Relaxed point defects in RuHfC6N6 (Fm-3m)

Each is one defect in a periodic cell, named by the atoms that it adds and removes. Nearby atoms may have rearranged, and its site needn't be the most stable one. Unless it was free, the lattice is the bulk crystal's, which may come from another functional.

N in place of one Hf atom (C24Hf3N25Ru4, charge -3), loosely relaxed in r2SCAN:
56
Lattice="0 10.647 0 -10.647 0 0 0 0 10.647" pbc="T T T"
N -7.488 0.005 0.036
N -3.179 0.003 0.037
N -5.335 8.502 0.043
C -8.658 10.644 0.002
C -2.009 10.645 0.002
Hf -5.333 0.012 0.068
C -3.361 5.322 0.072
N -2.181 5.323 0.11
C -5.792 5.397 1.842
C -0.014 10.641 1.98
N -10.395 5.336 2.051
N -5.327 0.006 2.206
N -6.188 5.562 2.927
N -0.009 10.642 3.149
C -10.352 5.328 3.234
C -5.323 10.605 3.389
N -2.771 4.291 4.012
C -1.859 4.745 4.582
Ru -10.628 5.295 5.239
C -0.219 7.288 5.219
N -0.212 8.472 5.249
N -2.143 0.117 5.336
N -10.418 2.116 5.31
C -10.388 3.299 5.286
N -8.499 10.41 5.317
C -7.319 10.385 5.348
Hf -10.636 10.62 5.306
C -3.32 0.047 5.358
Ru -5.316 10.498 5.377
C -5.081 8.453 5.457
C -5.563 1.856 5.688
C -8.723 5.843 5.831
N -4.828 7.374 5.831
N -5.748 2.933 6.096
N -4.492 6.138 6.129
N -7.764 6.308 6.308
C -0.275 5.276 7.227
N -4.826 5.896 7.381
C -5.324 10.475 7.383
N -10.645 10.623 7.463
N -0.29 5.292 8.411
C -5.059 5.521 8.464
N -5.327 10.531 8.559
C -0.005 10.634 8.632
N -8.542 5.313 10.305
C -7.363 5.322 10.3
C -5.355 3.331 10.526
Ru -5.358 5.328 10.493
C -0.013 1.99 10.612
N -5.343 2.151 10.603
N -0.019 3.159 10.586
Hf -0.031 5.312 10.559
C -5.354 7.326 10.592
N -0.031 7.468 10.563
C -0.021 8.637 10.604
Ru -0.009 10.635 10.631

N in place of one Hf atom (C24Hf3N25Ru4, charge +2, atomic moments summing to 0.9 μB), loosely relaxed in r2SCAN:
56
Lattice="0 10.647 0 -10.647 0 0 0 0 10.647" pbc="T T T"
N -5.184 2.107 0.015
Hf -5.16 10.606 0.021
N -3.026 10.599 0.042
C -5.356 5.271 1.736
C -10.576 10.595 1.855
N -10.455 5.281 2.051
N -5.264 10.641 2.206
N -5.576 5.222 2.89
N -0.039 10.605 3.024
C -10.391 5.285 3.219
C -5.338 0.106 3.362
N -8.524 0.084 4.983
C -7.377 0.253 5.069
N -2.215 0.001 5.247
N -0.009 2.119 5.189
C -10.518 3.28 5.21
Ru -10.365 5.295 5.229
C -10.507 7.306 5.197
N -10.615 8.471 5.175
Hf -0.028 10.616 5.157
C -3.371 0.111 5.324
Ru -5.405 0.38 5.396
C -8.409 5.315 5.418
C -1.731 5.272 5.361
N -2.884 5.225 5.583
N -7.276 5.345 5.788
C -5.836 9.172 5.838
N -6.016 5.4 6.024
N -6.156 8.1 6.161
C -6.391 1.762 6.392
N -6.91 2.671 6.911
C -10.406 5.275 7.236
N -5.773 5.344 7.282
N -10.537 10.61 7.297
C -5.064 0.25 7.371
N -10.463 5.271 8.402
C -5.405 5.312 8.415
N -4.975 0.078 8.518
C -10.511 10.602 8.472
C -7.238 5.27 10.408
Ru -5.234 5.28 10.369
C -3.219 5.282 10.405
C -10.515 1.953 10.508
N -10.543 3.125 10.539
C -5.206 3.269 10.527
N -8.404 5.268 10.461
N -2.051 5.278 10.469
C -5.194 7.296 10.507
N -10.529 7.415 10.527
C -10.507 8.587 10.504
Ru -10.496 10.595 10.495
C -8.476 10.602 10.506
N -7.301 10.608 10.532
Hf -10.553 5.269 10.551
N -5.17 8.462 10.607
C -1.857 10.594 10.575

N in place of one Hf atom (C24Hf3N25Ru4, charge -2, atomic moments summing to 0.7 μB), loosely relaxed in r2SCAN:
56
Lattice="0 10.647 0 -10.647 0 0 0 0 10.647" pbc="T T T"
Ru -10.636 0 0.009
C -8.643 0.005 0.009
N -7.471 0.007 0.019
Hf -5.315 0.003 0.012
N -3.16 0.009 0.016
C -1.988 0.008 0.006
C -10.642 2.001 0
N -10.643 3.172 0.002
Hf -10.638 5.325 0.003
N -0.008 7.479 0.001
C -0.003 8.65 0.004
N -2.154 5.327 0.107
C -5.618 5.567 1.723
C -10.645 0.011 2.009
N -10.418 5.334 2.135
N -5.316 10.577 2.158
N -5.867 5.899 2.814
N -10.643 0.019 3.179
C -10.391 5.342 3.319
C -5.309 10.484 3.334
N -3.017 4.755 4.489
C -1.939 5.005 4.864
Hf -10.621 0.013 5.33
N -2.136 0.053 5.332
N -10.456 2.153 5.338
C -10.441 3.338 5.338
Ru -10.625 5.336 5.324
C -0.154 7.332 5.297
N -0.153 8.513 5.302
C -7.304 10.347 5.322
N -8.476 10.437 5.317
Ru -5.294 10.351 5.337
C -3.304 10.564 5.331
C -5.175 8.353 5.403
C -5.452 1.73 5.603
N -5.092 7.219 5.71
C -8.699 5.8 5.889
N -5.155 5.926 5.937
N -5.563 2.833 5.968
N -7.761 6.249 6.423
N -5.04 5.719 7.23
C -0.215 5.314 7.325
C -5.308 10.397 7.339
N -10.634 0.004 7.479
C -5.134 5.412 8.364
N -0.223 5.315 8.506
N -5.316 10.517 8.508
C -10.639 0.003 8.649
C -7.33 5.323 10.286
N -8.503 5.321 10.363
Ru -5.315 5.327 10.355
C -5.317 7.326 10.425
N -5.327 2.15 10.55
C -5.331 3.326 10.463
C -3.322 5.325 10.622
N -5.312 8.495 10.558

N in place of one Ru atom (C24Hf4N25Ru3, charge -1), loosely relaxed in r2SCAN:
56
Lattice="0 10.647 0 -10.647 0 0 0 0 10.647" pbc="T T T"
Hf -5.34 0.042 0.035
N -5.325 2.184 0.039
C -5.305 3.355 0.04
Hf -10.613 5.306 0.047
N -8.47 5.322 0.037
C -7.299 5.346 0.035
Ru -5.297 5.355 0.03
C -3.293 5.383 0.038
N -2.123 5.422 0.039
C -5.271 7.361 0.024
N -5.23 8.531 0.015
C -0.619 2.146 0.241
C -8.499 10.029 0.163
N -7.41 10.491 0.233
N -0.165 3.24 0.275
C -5.305 5.36 2.035
N -5.094 0.041 2.176
N -10.598 5.565 2.188
C -0.805 9.817 2.3
N -5.309 5.361 3.209
C -5.121 0.041 3.347
N -0.331 10.295 3.27
C -10.601 5.534 3.359
N -8.443 0.008 5.024
N -10.643 2.208 5.022
C -7.277 0.025 5.145
C -10.629 3.373 5.151
Ru -5.274 0.046 5.349
Hf -10.592 0.059 5.321
C -5.277 2.046 5.343
N -5.283 3.221 5.344
Ru -10.613 5.38 5.358
C -8.611 5.363 5.367
N -7.436 5.36 5.368
Hf -5.292 5.366 5.355
N -3.142 5.365 5.357
C -1.968 5.375 5.359
N -5.29 7.514 5.363
C -5.275 8.689 5.356
C -3.263 0.055 5.531
N -2.094 0.061 5.626
C -10.594 7.387 5.551
N -10.587 8.556 5.641
C -5.424 0.049 7.353
N -10.188 0.465 7.352
C -10.617 5.209 7.365
N -5.289 5.351 7.503
C -9.653 1.039 8.241
N -5.466 0.049 8.524
N -10.623 5.16 8.536
C -5.293 5.352 8.676
N -1.113 9.533 9.79
C -0.568 8.465 10.191
C -2.18 10.081 10.19
N -0.032 7.445 10.431
N -3.198 10.622 10.431

N in place of one Ru atom (C24Hf4N25Ru3, charge -3), loosely relaxed in r2SCAN:
56
Lattice="0 10.647 0 -10.647 0 0 0 0 10.647" pbc="T T T"
C -2.341 0.018 0.068
Hf -10.49 5.64 0.171
N -10.222 7.629 0.395
C -8.669 9.484 0.365
N -10.094 3.747 0.66
C -9.799 8.809 0.848
C -9.564 2.791 1.291
N -9.059 1.88 1.888
C -5.273 5.267 1.867
C -10.331 9.461 1.97
N -5.552 10.619 1.981
N -0.352 5.705 2.319
N -5.343 5.301 3.044
N -0.092 9.905 2.988
C -5.494 10.626 3.148
C -0.262 5.507 3.462
N -2.303 0.007 5.028
N -0.19 2.127 5.021
N -8.639 10.627 4.96
Hf -0.142 10.614 4.984
C -7.475 10.626 5.056
C -3.471 10.643 5.12
C -5.484 1.98 5.152
N -5.483 3.154 5.164
C -0.156 3.284 5.224
N -7.607 5.312 5.25
Hf -5.456 5.299 5.193
N -5.473 7.453 5.179
C -5.471 8.627 5.168
Ru -5.474 10.63 5.153
C -8.783 5.296 5.339
N -3.307 5.296 5.306
C -2.136 5.283 5.424
Ru -0.139 5.285 5.444
N -0.2 8.466 5.401
C -0.166 7.299 5.495
N -10.632 0.043 7.104
C -5.567 10.634 7.153
N -5.364 5.278 7.344
C -0.062 5.259 7.466
C -10.178 0.02 8.194
N -5.667 10.638 8.32
C -5.248 5.249 8.515
N -0.016 5.381 8.625
C -7.192 5.43 10.434
N -8.338 5.612 10.366
N -5.268 8.417 10.427
N -5.65 2.085 10.471
C -5.429 3.24 10.5
Ru -5.204 5.242 10.51
C -5.174 7.25 10.472
Hf -5.633 10.568 10.475
N -3.504 10.639 10.506
C -3.184 5.263 10.55
N -2.03 5.422 10.583
N -7.64 9.936 10.637

N in place of one Ru atom (C24Hf4N25Ru3, charge -2, atomic moments summing to 0.6 μB), loosely relaxed in r2SCAN:
56
Lattice="0 10.647 0 -10.647 0 0 0 0 10.647" pbc="T T T"
N -2.047 5.634 0.007
C -2.322 10.347 0.045
Hf -10.505 5.697 0.148
N -10.342 3.753 0.316
C -8.732 9.703 0.253
N -10.212 7.817 0.446
C -9.977 2.607 0.708
C -9.861 9.019 0.797
N -9.62 1.536 1.095
C -5.248 5.274 1.94
C -10.43 9.699 1.913
N -5.575 10.64 2.001
N -0.052 5.653 2.315
N -0.153 10.014 2.987
N -5.316 5.294 3.115
C -5.498 10.632 3.168
C -0.064 5.423 3.456
N -8.644 10.631 4.976
N -2.301 0.002 5.112
N -0.142 2.079 5.115
C -7.479 10.626 5.08
Hf -0.153 10.564 5.057
C -5.456 1.973 5.191
N -5.43 3.145 5.224
N -5.427 7.443 5.223
C -5.454 8.616 5.193
Ru -5.477 10.617 5.174
C -3.471 10.637 5.159
C -0.097 3.241 5.296
N -7.538 5.296 5.333
Hf -5.389 5.292 5.264
N -3.243 5.279 5.332
N -0.166 8.419 5.318
C -8.713 5.276 5.399
C -2.069 5.261 5.408
Ru -0.069 5.254 5.447
C -0.112 7.254 5.421
N -10.634 10.536 7.156
C -5.537 10.63 7.176
N -5.313 5.289 7.409
C -0.037 5.39 7.464
C -10.253 10.345 8.258
N -5.597 10.642 8.345
C -5.238 5.272 8.583
N -10.64 5.633 8.604
N -5.533 2.083 10.518
C -5.227 7.257 10.545
N -5.33 8.422 10.499
N -3.48 10.534 10.546
Hf -5.584 10.568 10.494
C -5.352 3.245 10.559
Ru -5.208 5.258 10.584
C -7.196 5.422 10.585
C -3.188 5.393 10.612
N -8.338 5.646 10.601
N -7.651 10.031 10.561

N in place of one C atom (C23Hf4N25Ru4, charge +1), loosely relaxed in r2SCAN:
56
Lattice="0 10.647 0 -10.647 0 0 0 0 10.647" pbc="T T T"
N -5.344 2.128 0.003
C -5.354 3.308 0.003
N -8.525 5.319 0.001
C -7.351 5.319 0.001
Ru -5.343 5.325 0.001
Hf -0.023 5.33 0
N -0.012 7.473 0.006
C -10.623 8.638 0.006
N -3.035 10.642 0.004
C -1.863 10.641 0.004
C -5.347 5.321 2.008
C -10.626 10.644 2.005
N -5.342 0.001 2.126
N -0.007 5.323 2.14
N -5.342 5.321 3.179
N -0.017 10.644 3.171
C -5.348 0 3.305
C -0.003 5.324 3.314
Ru -5.344 0.003 5.323
C -3.338 0.002 5.319
N -2.165 0.002 5.319
C -5.341 2.01 5.317
N -0.017 2.139 5.328
N -5.334 3.181 5.317
C -0.013 3.314 5.328
C -8.653 5.326 5.32
N -7.48 5.327 5.321
Hf -5.338 5.327 5.324
N -3.196 5.32 5.325
C -2.023 5.319 5.325
Ru -0.016 5.322 5.324
C -0.006 7.331 5.318
N -5.341 7.47 5.328
N -0.01 8.506 5.319
C -5.348 8.641 5.327
N -8.527 10.642 5.324
C -7.354 10.642 5.324
Hf -0.025 10.644 5.321
C -0.015 5.321 7.333
C -5.359 10.644 7.341
N -0.004 0 7.475
N -5.33 5.324 7.469
N -0.019 5.321 8.508
N -5.353 10.645 8.52
C -10.616 -0.001 8.641
C -5.337 5.324 8.639
N -8.594 0.002 10.644
N -7.476 0.005 10.642
Hf -5.1 0.001 10.645
C -10.618 2.003 10.642
N -0.006 3.169 10.642
C -3.336 5.326 10.643
N -2.162 5.326 10.644
C -5.347 7.341 10.64
N -5.338 8.521 10.64
Ru -10.574 10.645 10.644

Hf in place of one N atom (C24Hf5N23Ru4, charge +1), loosely relaxed in r2SCAN:
56
Lattice="0 10.647 0 -10.647 0 0 0 0 10.647" pbc="T T T"
Ru -0.163 0.178 0
N -5.299 2.067 0.002
C -0.028 2.185 -0.001
C -5.196 3.237 0.002
C -7.174 5.215 0.004
N -8.337 5.4 0.017
C -10.069 8.91 0.007
C -8.906 9.804 0.042
Hf -8.151 7.984 0.078
C -0.136 0.174 2.009
C -5.187 5.26 2
N -10.488 5.493 2.143
N -5.527 10.537 2.114
N -0.122 0.142 3.183
N -5.22 5.288 3.168
C -10.544 5.443 3.316
C -5.471 10.58 3.294
N -8.594 0.017 5.317
N -2.246 0.02 5.333
Hf -0.095 0.096 5.325
C -5.382 1.972 5.311
N -0.023 2.237 5.323
N -5.321 3.144 5.311
C -10.617 3.408 5.323
N -7.401 5.336 5.316
Hf -5.251 5.286 5.319
N -3.113 5.331 5.322
Ru -10.58 5.412 5.323
C -8.575 5.379 5.318
C -1.939 5.379 5.323
C -10.615 7.418 5.32
N -5.328 7.434 5.325
C -5.385 8.606 5.323
N -0.02 8.589 5.319
C -7.424 10.632 5.317
Ru -5.425 10.612 5.313
C -3.417 10.632 5.324
C -10.544 5.438 7.329
C -5.479 10.586 7.338
N -0.091 0.152 7.465
N -5.214 5.278 7.467
N -10.486 5.484 8.502
N -5.535 10.547 8.517
C -0.107 0.178 8.64
C -5.185 5.253 8.634
C -2.046 0.054 10.641
N -10.6 3.362 10.644
Ru -5.195 5.267 10.64
C -3.189 5.405 10.64
Hf -10.545 5.512 10.644
N -2.027 5.534 10.641
C -5.431 7.235 10.633
N -10.155 7.584 10.645
N -5.77 8.383 10.633
N -3.236 10.472 10.643
Hf -5.193 10.601 10.639

Hf in place of one N atom (C24Hf5N23Ru4, charge +2, atomic moments summing to 0.7 μB), loosely relaxed in r2SCAN:
56
Lattice="0 10.647 0 -10.647 0 0 0 0 10.647" pbc="T T T"
Ru -10.61 0.26 0.024
N -5.231 2.053 0.005
C -0.158 2.211 0.005
C -5.245 3.229 0.003
C -7.333 5.179 0.016
N -8.499 5.378 0.048
N -3.032 10.423 0
C -1.856 10.628 0.003
Hf -8.162 7.818 0.173
C -8.896 9.68 0.163
C -10.621 0.247 2.031
C -5.322 5.27 2
N -10.624 5.535 2.11
N -5.354 10.526 2.109
N -10.641 0.187 3.198
N -5.317 5.294 3.166
C -10.623 5.474 3.287
C -5.347 10.571 3.294
N -8.507 0.018 5.319
Hf -0.005 0.109 5.343
C -5.326 1.964 5.307
N -0.006 2.248 5.323
N -5.312 3.136 5.303
C -10.637 3.421 5.3
N -7.441 5.339 5.299
Hf -5.295 5.277 5.317
N -3.159 5.332 5.31
Ru -10.625 5.426 5.295
C -8.615 5.39 5.294
C -1.986 5.389 5.301
C -10.631 7.434 5.31
N -5.325 7.425 5.328
N -10.642 8.607 5.323
C -5.333 8.598 5.327
C -7.337 10.628 5.315
Ru -5.33 10.601 5.323
C -3.323 10.631 5.333
N -2.152 0.027 5.352
C -10.623 5.425 7.299
C -5.359 10.583 7.349
N -10.579 0.19 7.489
N -5.314 5.268 7.464
N -10.622 5.447 8.477
N -5.366 10.546 8.534
C -5.329 5.251 8.629
C -10.55 0.241 8.656
N -0.189 3.384 10.644
Ru -5.351 5.265 10.638
C -3.354 5.457 10.627
Hf -0.077 5.51 10.608
N -2.196 5.614 10.621
C -5.541 7.248 10.615
N -10.211 7.561 10.553
N -5.814 8.417 10.619
C -10.02 8.841 10.639
Hf -5.034 10.6 10.646

Hf in place of one N atom (C24Hf5N23Ru4, charge -2, atomic moments summing to 0.5 μB), loosely relaxed in r2SCAN:
56
Lattice="0 10.647 0 -10.647 0 0 0 0 10.647" pbc="T T T"
Hf -5.826 0.085 0.047
C -10.447 1.906 0.012
N -0.087 3.051 0.002
N -8.652 4.99 0.037
C -7.479 5.063 0.023
Hf -0.143 5.241 0.005
N -10.46 7.339 0.022
Ru -10.235 10.531 0.037
C -1.685 10.516 0.022
N -2.858 10.559 0.026
C -7.877 0.043 0.079
N -5.336 2.23 0.091
C -5.284 3.399 0.065
C -10.238 8.527 0.059
C -5.482 5.501 1.978
C -10.305 10.611 2.035
N -0.178 5.262 2.161
N -5.367 10.587 2.186
N -10.419 0 3.211
N -5.436 5.498 3.16
C -0.108 5.295 3.328
C -5.248 10.631 3.347
N -5.307 3.236 5.244
C -5.234 2.063 5.29
C -0.028 3.311 5.342
C -8.705 5.327 5.312
N -7.533 5.35 5.298
C -2.059 5.332 5.328
Ru -0.058 5.312 5.332
Hf -5.381 5.388 5.301
N -3.23 5.355 5.315
C -0.016 7.316 5.326
N -10.603 8.486 5.333
N -8.366 0.005 5.357
C -7.193 0.039 5.37
C -3.193 0.043 5.366
N -2.019 0.009 5.365
Ru -5.192 0.061 5.366
N -10.617 2.142 5.364
N -5.315 7.535 5.405
C -5.241 8.708 5.417
Hf -10.514 10.641 5.354
C -0.094 5.295 7.329
C -5.256 0.132 7.389
N -5.444 5.333 7.449
N -10.371 10.601 7.496
N -5.403 0.159 8.547
N -0.148 5.266 8.497
C -5.484 5.352 8.63
C -10.24 10.547 8.675
Hf -8.002 8.825 10.003
C -6.231 7.432 10.418
N -5.853 8.618 10.457
Ru -5.517 5.38 10.632
N -2.31 5.471 10.627
C -3.487 5.581 10.616

Hf in place of one Ru atom (C24Hf5N24Ru3, charge +2), loosely relaxed in r2SCAN:
56
Lattice="0 10.647 0 -10.647 0 0 0 0 10.647" pbc="T T T"
C -8.829 0.049 0
C -10.645 8.825 0.014
Hf -0.334 0.323 0.364
C -5.3 5.297 1.992
N -10.635 5.363 2.08
N -5.387 10.636 2.088
C -10.284 10.303 2.315
N -5.316 5.311 3.162
C -10.638 5.316 3.258
C -5.332 10.638 3.266
N -10.273 10.295 3.47
C -5.29 2.004 5.283
N -5.308 3.174 5.294
C -10.64 3.267 5.307
Ru -10.638 5.288 5.276
C -8.633 5.294 5.285
N -7.463 5.311 5.299
Hf -5.318 5.323 5.308
N -3.173 5.306 5.297
C -2.002 5.287 5.282
N -5.312 7.463 5.306
C -5.295 8.633 5.293
Ru -5.287 10.644 5.284
C -3.266 10.638 5.309
N -10.634 2.089 5.36
C -0.001 7.29 5.385
C -7.29 10.643 5.395
N -2.088 10.633 5.36
N -0.001 8.457 5.541
Hf -10.595 10.594 5.585
N -8.457 10.643 5.55
C -5.359 0 7.286
C -0.006 5.374 7.276
N -5.307 5.309 7.453
N -10.604 10.58 7.696
N -0.009 5.516 8.445
N -5.494 0.003 8.455
C -5.295 5.297 8.623
C -0.065 0.041 8.844
N -10.351 3.462 10.318
N -3.462 10.304 10.342
C -10.377 2.309 10.357
C -2.308 10.312 10.385
N -10.536 7.679 10.539
N -7.682 10.597 10.524
N -5.354 2.097 10.63
C -5.311 3.275 10.633
Ru -5.291 5.292 10.63
C -3.275 5.328 10.628
C -7.293 5.374 10.637
N -2.096 5.375 10.621
N -8.462 5.51 10.637
Hf -10.601 5.566 10.583
C -5.395 7.295 10.635
N -5.539 8.463 10.637
Hf -5.567 10.604 10.59

Hf in place of one Ru atom (C24Hf5N24Ru3, charge +1, atomic moments summing to 0.6 μB), relaxed in r2SCAN:
56
Lattice="0 10.647 0 -10.647 0 0 0 0 10.647" pbc="T T T"
Hf -0.379 0.356 0.204
N -3.531 10.148 0.236
C -2.382 10.161 0.395
C -5.282 5.28 1.975
N -10.635 5.501 2.08
N -5.619 10.636 2.134
C -10.318 10.476 2.193
N -5.307 5.303 3.147
C -10.637 5.381 3.251
N -10.186 10.352 3.343
C -5.472 10.634 3.302
C -3.261 10.634 5.214
N -2.083 10.633 5.206
C -5.287 1.992 5.302
N -10.63 2.085 5.279
N -5.308 3.164 5.293
C -10.635 3.262 5.254
Ru -10.638 5.279 5.264
C -8.632 5.29 5.269
N -7.46 5.309 5.281
Hf -5.316 5.31 5.293
N -3.169 5.303 5.283
C -1.998 5.283 5.271
C -10.641 7.276 5.343
N -5.311 7.454 5.309
C -5.291 8.626 5.312
Ru -5.279 10.632 5.313
N -10.642 8.447 5.436
Hf -10.585 10.586 5.417
C -7.277 10.634 5.48
N -8.446 10.635 5.593
C -10.643 5.341 7.268
C -5.231 10.634 7.323
N -5.299 5.294 7.438
N -0.088 10.577 7.53
N -10.645 5.477 8.436
N -5.299 10.633 8.498
C -5.277 5.272 8.609
C -0.227 0.08 8.676
N -7.695 10.592 10.427
C -8.846 0.073 10.53
N -10.203 3.524 10.532
N -10.508 7.698 10.507
N -5.333 2.069 10.638
C -10.254 2.37 10.642
C -5.291 3.247 10.628
Ru -5.273 5.27 10.616
C -3.253 5.313 10.61
C -7.271 5.387 10.616
N -2.076 5.367 10.602
Hf -10.579 5.6 10.577
N -8.426 5.597 10.612
C -5.418 7.268 10.605
N -5.635 8.423 10.601
C -0.003 8.848 10.596
Hf -5.595 10.575 10.622

Ru in place of one N atom (C24Hf4N23Ru5, charge +3), loosely relaxed in r2SCAN:
56
Lattice="0 10.647 0 -10.647 0 0 0 0 10.647" pbc="T T T"
N -8.561 5.318 0.017
N -2.215 5.306 0.011
N -5.235 2.279 0.137
C -5.316 3.456 0.108
C -7.398 5.408 0.066
Ru -5.39 5.545 0.076
C -3.374 5.455 0.055
C -5.503 7.478 0.107
N -5.592 8.694 0.105
Hf -4.919 0.18 0.2
C -10.319 10.509 1.884
N -0.098 5.17 2.113
C -5.409 5.495 2.088
N -5.24 0.119 2.299
N -10.493 10.544 3.039
C -0.096 5.227 3.286
N -5.418 5.445 3.254
C -5.326 0.085 3.475
N -0.112 2.081 5.216
N -0.109 8.449 5.218
Hf -0.087 10.591 5.182
C -0.103 3.253 5.267
C -8.732 5.293 5.325
C -2.105 5.287 5.318
Ru -0.097 5.262 5.294
C -0.102 7.276 5.265
N -8.58 10.638 5.319
N -2.235 10.636 5.307
C -7.417 0.036 5.417
N -7.561 5.334 5.369
N -3.277 5.322 5.35
Hf -5.416 5.369 5.396
C -3.394 0.027 5.462
C -5.421 2.063 5.519
N -5.426 3.23 5.476
N -5.414 7.524 5.464
C -5.403 8.691 5.505
Ru -5.41 0.054 5.56
C -0.098 5.226 7.31
N -10.639 10.55 7.34
C -5.51 0.063 7.498
N -5.392 5.46 7.549
N -0.094 5.175 8.482
C -10.501 10.52 8.498
N -5.587 0.056 8.715
C -5.381 5.498 8.716
Ru -7.081 9.364 9.399
C -8.382 10.172 10.188
C -10.303 1.861 10.537
C -10.501 8.476 10.548
Ru -10.279 10.48 10.507
N -10.463 3.018 10.579
Hf -0.067 5.159 10.624
N -10.633 7.318 10.583
N -2.862 10.639 10.646
C -1.682 10.589 10.598

Ru in place of one N atom (C24Hf4N23Ru5, charge -1), loosely relaxed in r2SCAN:
56
Lattice="0 10.647 0 -10.647 0 0 0 0 10.647" pbc="T T T"
N -3.255 0.029 0.001
C -8.662 10.052 0.01
C -5.373 5.342 1.995
C -10.605 10.599 1.993
N -5.305 0.178 2.148
N -0.022 5.28 2.147
N -5.345 5.366 3.168
N -10.6 10.629 3.172
C -5.275 0.119 3.315
C -0.004 5.307 3.318
N -8.445 0.013 5.32
C -7.272 0.043 5.32
C -3.264 0.048 5.321
N -2.091 0.018 5.324
Ru -5.268 0.071 5.311
N -10.621 2.15 5.326
C -5.282 2.072 5.316
N -5.306 3.246 5.313
C -10.636 3.321 5.325
Ru -10.643 5.32 5.318
C -8.638 5.338 5.322
C -2.004 5.331 5.321
N -7.465 5.361 5.322
Hf -5.323 5.389 5.316
N -3.177 5.353 5.32
C -10.638 7.318 5.317
N -5.305 7.536 5.325
N -10.624 8.489 5.316
C -5.282 8.712 5.322
Hf -10.588 10.644 5.321
C -5.278 0.11 7.314
C -0.013 5.306 7.321
N -5.334 5.357 7.465
N -10.593 10.628 7.464
N -5.308 0.166 8.481
N -0.034 5.276 8.492
C -5.364 5.338 8.639
C -10.599 10.599 8.642
Hf -5.478 0.046 10.638
C -2.082 0.05 10.644
C -10.486 1.916 10.641
N -5.83 2.17 10.642
N -10.506 3.099 10.641
C -5.637 3.325 10.645
N -2.207 5.116 10.645
C -3.381 5.162 10.644
Hf -0.057 5.238 10.645
Ru -5.38 5.317 10.638
N -8.56 5.458 10.643
C -7.386 5.462 10.643
C -5.184 7.313 10.642
N -0.193 7.389 10.646
N -5.064 8.488 10.642
C -0.153 8.566 10.645
Ru -7.289 9.026 10.644
Ru -10.635 10.573 10.64

Ru in place of one N atom (C24Hf4N23Ru5, charge +2, atomic moments summing to 0.9 μB), loosely relaxed in r2SCAN:
56
Lattice="0 10.647 0 -10.647 0 0 0 0 10.647" pbc="T T T"
N -8.555 5.306 0.011
N -2.204 5.288 0.014
N -5.239 2.254 0.136
C -5.316 3.432 0.107
C -7.39 5.376 0.06
C -3.367 5.411 0.059
Ru -5.383 5.482 0.094
C -5.471 7.442 0.117
N -5.542 8.648 0.127
Hf -4.949 0.16 0.181
C -10.375 10.517 1.893
N -0.076 5.18 2.121
C -5.394 5.447 2.098
N -5.253 0.113 2.274
N -10.517 10.552 3.053
C -0.081 5.234 3.296
N -5.407 5.425 3.266
C -5.33 0.083 3.452
N -0.094 2.085 5.221
N -0.093 8.453 5.231
Hf -0.072 10.595 5.198
C -0.091 3.26 5.272
C -8.723 5.297 5.33
C -2.093 5.293 5.325
Ru -0.083 5.266 5.303
C -0.091 7.278 5.274
N -8.568 10.635 5.322
N -2.219 10.641 5.296
C -7.403 0.038 5.395
C -3.381 0.037 5.424
N -5.407 3.238 5.449
N -7.549 5.339 5.374
N -3.267 5.331 5.363
Hf -5.406 5.377 5.406
Ru -5.395 0.063 5.505
C -5.4 2.07 5.469
N -5.412 7.531 5.46
C -5.399 8.7 5.477
C -0.09 5.237 7.314
N -0.004 10.571 7.355
C -5.485 0.095 7.464
N -5.391 5.445 7.56
N -0.085 5.193 8.489
C -10.543 10.538 8.516
N -5.553 0.113 8.67
C -5.378 5.459 8.729
Ru -7.095 9.445 9.461
C -8.41 10.206 10.208
C -10.365 1.868 10.542
Ru -10.354 10.494 10.52
N -10.498 3.029 10.58
Hf -0.058 5.172 10.631
N 0 7.329 10.598
C -10.543 8.49 10.562
N -2.897 10.614 10.623
C -1.715 10.579 10.595

Ru in place of one Hf atom (C24Hf3N24Ru5, charge -2), loosely relaxed in r2SCAN:
56
Lattice="0 10.647 0 -10.647 0 0 0 0 10.647" pbc="T T T"
Hf -5.327 0.002 0
C -5.32 3.327 -0.001
Ru -5.322 5.325 0
C -3.322 5.325 0.002
N -2.143 5.324 0.002
C -5.319 7.324 -0.001
N -10.643 7.476 0.002
N -5.32 8.503 -0.001
C -10.642 8.647 0.001
C -10.644 10.645 1.998
N -10.643 5.318 2.143
C -5.32 5.328 2.094
N -5.319 10.645 2.145
N 0.001 10.644 3.169
C -10.643 5.317 3.322
N -5.32 5.328 3.265
C -5.32 10.646 3.324
Hf -10.644 0 5.321
N -8.499 -0.001 5.32
C -7.32 0.001 5.32
Ru -5.319 0.002 5.324
N -10.643 2.145 5.324
C -5.326 2.096 5.323
C -10.643 3.325 5.324
N -5.327 3.266 5.324
C -8.552 5.318 5.324
N -7.381 5.319 5.326
Ru -5.32 5.325 5.324
N -3.263 5.324 5.318
C -2.093 5.321 5.317
Ru -0.002 5.326 5.322
C -10.644 7.322 5.319
N -5.321 7.384 5.32
N -10.646 8.502 5.319
C -5.322 8.554 5.32
C -3.322 10.645 5.323
N -2.142 10.643 5.323
C -5.324 0.003 7.322
C -10.642 5.321 7.321
N -5.324 5.32 7.381
N -10.639 10.642 7.473
N -5.325 0.004 8.501
N -10.643 5.322 8.5
C -5.323 5.321 8.552
C -10.639 10.642 8.643
N -7.477 0.001 10.646
Ru -0.008 0.002 10.644
C -10.64 2.001 10.641
N -5.321 2.147 10.646
N -10.639 3.172 10.64
Hf -10.645 5.325 10.645
N -8.499 5.322 10.642
C -7.32 5.323 10.644
C -8.648 10.646 10.646
N -3.175 10.644 10.645
C -2.004 10.644 10.644
